Relaxed structures: In0.25Ga0.75Sb/In0.125Ga0.875Sb on GaSb(001)

Each layer is strained to the substrate's lattice, and an alloy is one quasirandom cell.

A superlattice of the two layers (Ga37In11Sb48), relaxed in r2SCAN:
96
Lattice="8.6394 0 0 0 8.6394 0 0 0 37.5731" pbc="T T T"
Ga 4.34 4.338 0.848
Ga 8.607 4.344 0.781
Ga 4.356 8.617 0.798
In 8.608 8.617 0.784
Sb 2.136 4.355 2.267
Sb 2.25 8.611 2.331
Sb 6.488 4.314 2.403
Sb 6.398 0.011 2.474
In 2.16 2.181 3.98
Ga 6.459 2.18 4.001
In 2.161 6.463 4.046
Ga 6.462 6.465 3.959
Sb 4.393 2.173 5.632
Sb 8.549 2.158 5.617
Sb 4.434 6.468 5.619
Sb 8.512 6.482 5.604
Ga 4.369 4.33 7.135
Ga 8.582 4.33 7.133
Ga 4.371 8.629 7.134
Ga 8.583 8.629 7.134
Sb 2.167 4.396 8.578
Sb 2.156 8.552 8.592
Sb 6.478 0.004 8.725
Sb 6.463 4.317 8.71
In 2.172 2.162 10.233
Ga 6.46 2.171 10.226
Ga 2.179 6.463 10.211
Ga 6.466 6.47 10.222
Sb 8.628 6.405 11.715
Sb 8.527 2.241 11.806
Sb 4.339 6.489 11.781
Sb 4.426 2.142 11.867
Ga 4.375 4.334 13.32
Ga 8.565 4.346 13.358
Ga 4.393 8.616 13.378
In 8.575 8.618 13.396
Sb 2.17 4.306 14.736
Sb 2.262 0.017 14.88
Sb 6.442 4.346 14.974
Sb 6.386 8.621 15.114
In 2.199 6.43 16.496
In 2.2 2.214 16.553
Ga 6.428 2.207 16.565
Ga 6.424 6.439 16.602
Sb 8.549 2.255 18.12
Sb 8.581 6.389 18.091
Sb 4.36 6.453 18.232
Sb 4.4 2.184 18.258
Ga 8.63 4.339 19.723
In 0 8.627 19.714
Ga 4.33 8.624 19.739
Ga 4.33 4.333 19.787
Sb 2.147 4.318 21.29
Sb 6.496 4.407 21.27
Sb 6.401 8.542 21.33
Sb 2.244 0.005 21.355
Ga 2.177 2.177 22.866
In 6.479 2.171 22.894
Ga 2.172 6.465 22.857
Ga 6.469 6.459 22.904
Sb 0.012 6.481 24.404
Sb 4.31 6.464 24.422
Sb 0.101 2.157 24.484
Sb 4.234 2.169 24.497
Ga 0.022 4.337 25.968
Ga 4.305 4.334 25.969
Ga 0.022 8.621 25.97
Ga 4.304 8.621 25.971
Sb 6.484 0 27.484
Sb 2.175 4.333 27.495
Sb 6.47 4.321 27.468
Sb 2.161 8.627 27.512
Ga 2.176 2.172 29.01
Ga 6.467 2.171 29.012
Ga 2.177 6.47 29.009
Ga 6.465 6.47 29.009
Sb 0.007 2.241 30.509
Sb 0.018 6.405 30.486
Sb 4.303 6.492 30.548
Sb 4.316 2.147 30.569
Ga 0.037 4.338 32.099
Ga 4.302 4.332 32.057
In 0.034 8.63 32.132
Ga 4.29 8.625 32.115
Sb 6.466 4.401 33.538
Sb 2.196 4.323 33.66
Sb 6.385 8.549 33.677
Sb 2.257 0.006 33.797
In 6.447 2.201 35.212
Ga 6.439 6.428 35.204
Ga 2.217 2.207 35.268
Ga 2.203 6.441 35.264
Sb 8.612 6.393 36.695
Sb 0.075 2.251 36.784
Sb 4.352 6.448 36.829
Sb 4.27 2.183 36.917
